Relaxed surfaces of LaAuO3 (C2/m)

Miller indices refer to the conventional cell with roughly a = 13.8 Å, b = 5.7 Å, c = 4.0 Å, beta = 102.2°. A slab's termination, or an adsorbate's site, needn't be the most stable one. Unless it was free, the lattice is the bulk crystal's, which may come from another functional.

A (111) slab (8 Au, 8 La and 24 O atoms), relaxed in r2SCAN:
40
Lattice="7.0237 0 0 1.5077 7.1246 0 0 0 27.1441" pbc="T T F"
O 3.583 6.696 7.982
O 1.071 2.228 8.293
Au 2.793 1.275 8.693
O 7.061 5.018 8.73
La 6.803 0.025 8.761
Au 1.621 3.941 9.216
O 4.469 0.385 9.285
La 4.816 5.229 9.399
O 3.404 3.004 9.568
O 2.307 5.53 10.214
O 6.792 0.943 10.922
O 5.754 3.587 11.329
La 4.348 1.427 11.627
O 4.748 6.25 11.644
Au 7.465 2.589 11.777
Au 6.321 5.262 12.328
O 2.049 1.615 12.382
La 2.416 6.433 12.444
O 0.977 4.241 12.827
O 7.003 6.896 13.193
O 4.417 2.244 13.951
O 3.42 4.899 14.317
La 1.981 2.707 14.7
O 0.84 0.401 14.763
Au 5.099 3.878 14.816
Au 3.955 6.55 15.367
La 5.565 0.588 15.517
O 6.672 2.89 15.5
O 5.666 5.552 15.815
O 3.121 1.072 16.222
O 2.09 3.61 16.931
O 8.016 6.136 17.576
La 6.604 3.911 17.745
O 5.444 1.63 17.859
Au 2.775 5.198 17.928
La 3.11 1.99 18.383
O 4.359 4.121 18.414
Au 7.119 0.741 18.451
O 3.325 6.912 18.851
O 0.814 2.444 19.162

A (001) slab (6 Au, 6 La and 18 O atoms), relaxed in r2SCAN:
30
Lattice="5.7098 0 0 -2.8549 6.6995 0 0 0 26.1096" pbc="T T F"
O -1.491 4.824 7.956
O 1.491 4.824 7.956
Au 2.855 6.194 8.294
La 2.855 2.981 8.477
O 1.38 0.9 8.851
O 4.329 0.9 8.851
Au 0 2.103 9.717
La 0 5.469 9.78
O -1.4 3.347 10.374
O 1.4 3.347 10.374
O -1.457 5.824 11.782
O 1.457 5.824 11.782
Au 0 0.416 12.317
La 2.855 3.756 12.303
O 1.387 1.705 13.055
O 4.322 1.705 13.055
Au 0 2.994 13.793
La 0 6.353 13.807
O -1.397 4.286 14.327
O 1.397 4.286 14.327
O 1.4 0.063 15.736
O 4.31 0.063 15.736
La 2.855 4.641 16.33
Au 0 1.307 16.392
O 1.38 2.51 17.258
O 4.329 2.51 17.258
La 2.855 0.429 17.632
Au 0 3.915 17.816
O -1.363 5.286 18.154
O 1.363 5.286 18.154
